Relaxed structures: Pm-3m Ca3PN(110) on F-43m CdTe(110)

1 cell of Ca3PN(110) on 1 of CdTe(110), with [001] along [1-10]; the film is strained by −1.8% and −1.8% in the plane and +1.0% along its normal. The learned potential PET-MAD placed the film on the substrate, for up to three pairs of terminations. DFT then relaxed up to 6 Å on each side of the interface, with the rest of the substrate held and the rest of the film rigid, and the same atoms of each slab alone.

The interface (21 Ca, 10 Cd, 7 N, 7 P and 10 Te atoms), relaxed in r2SCAN+rVV10:
55
Lattice="4.6152 0 0 0 6.5269 0 0 0 60.48" pbc="T T F"
Te 4.613 5.041 7.939
Cd 2.304 3.733 8.745
Cd 4.614 6.459 10.359
Te 2.305 1.579 10.487
Cd 2.308 3.264 12.749
Te 0 4.895 12.749
Cd 0 0 15.057
Te 2.308 1.632 15.057
Cd 2.308 3.264 17.365
Te 0 4.895 17.365
Cd 0 0 19.672
Te 2.308 1.632 19.672
Cd 2.308 3.264 21.98
Te 0 4.895 21.98
Cd 0 0 24.288
Te 2.308 1.632 24.288
Cd 2.316 3.443 26.428
Te 0.009 4.979 26.789
Te 2.32 1.406 28.334
Cd 0.013 6.432 29.356
Ca 0.013 3.028 29.978
N 0.013 0.999 31.301
Ca 2.321 0.819 31.41
P 2.321 4.154 31.614
Ca 0.014 5.595 32.827
Ca 0.014 2.367 33.211
P 2.322 0.915 34.724
N 0.014 4.168 34.688
Ca 2.322 4.249 34.691
Ca 0.014 2.566 36.367
Ca 0.014 5.829 36.367
N 0.014 0.934 38.044
Ca 2.322 0.934 38.044
P 2.322 4.198 38.044
Ca 0.014 2.566 39.721
Ca 0.014 5.829 39.721
P 2.322 0.934 41.398
N 0.014 4.198 41.398
Ca 2.322 4.198 41.398
Ca 0.014 2.566 43.076
Ca 0.014 5.829 43.076
N 0.014 0.934 44.753
Ca 2.322 0.934 44.753
P 2.322 4.198 44.753
Ca 0.014 2.566 46.43
Ca 0.014 5.829 46.43
P 2.318 0.888 48
N 0.013 4.181 48.11
Ca 2.322 4.252 48.104
Ca 0.013 2.305 49.548
Ca 0.014 5.66 49.957
P 2.317 4.12 51.188
N 0.012 1.093 51.542
Ca 2.321 0.635 51.69
Ca 0.011 3.076 52.568

The strained slab of Pm-3m Ca3PN(110) alone (21 Ca, 7 N and 7 P atoms), relaxed in r2SCAN+rVV10:
35
Lattice="4.6152 0 0 0 6.5269 0 0 0 35.84" pbc="T T F"
Ca 0.015 3.111 6.753
Ca 2.323 0.632 7.651
N 0.015 1.111 7.753
P 2.322 4.127 8.105
Ca 0.016 5.653 9.365
Ca 0.016 2.304 9.757
N 0.017 4.167 11.188
Ca 2.324 4.231 11.212
P 2.324 0.87 11.26
Ca 0.017 2.555 12.885
Ca 0.017 5.819 12.885
N 0.017 0.924 14.562
Ca 2.324 0.924 14.562
P 2.324 4.187 14.562
Ca 0.017 2.555 16.24
Ca 0.017 5.819 16.24
P 2.324 0.924 17.917
N 0.017 4.187 17.917
Ca 2.324 4.187 17.917
Ca 0.017 2.555 19.594
Ca 0.017 5.819 19.594
N 0.017 0.924 21.271
Ca 2.324 0.924 21.271
P 2.324 4.187 21.271
Ca 0.017 2.555 22.948
Ca 0.017 5.819 22.948
P 2.321 0.878 24.518
N 0.016 4.17 24.628
Ca 2.325 4.241 24.622
Ca 0.015 2.295 26.066
Ca 0.016 5.649 26.475
P 2.32 4.109 27.707
N 0.015 1.082 28.06
Ca 2.324 0.624 28.208
Ca 0.014 3.065 29.086
